Relaxed crystal structures

Zr4BN2 (Cmmm), relaxed in r2SCAN:
{"group": "Cmmm", "cell": {"a": 6.598, "b": 9.297, "c": 3.323}, "sites": [["B", "2a", 0, 0, 0], ["N", "4f", 0.25, 0.25, 0.5], ["Zr", "4h", 0.2449, 0, 0.5], ["Zr", "4i", 0, 0.2464, 0]]}

Zr4BN3 (Cmmm), relaxed in r2SCAN:
{"group": "Cmmm", "cell": {"a": 6.596, "b": 9.339, "c": 3.294}, "sites": [["B", "2a", 0, 0, 0], ["N", "2b", 0.5, 0, 0], ["N", "4f", 0.25, 0.25, 0.5], ["Zr", "4h", 0.2528, 0, 0.5], ["Zr", "4i", 0, 0.2492, 0]]}
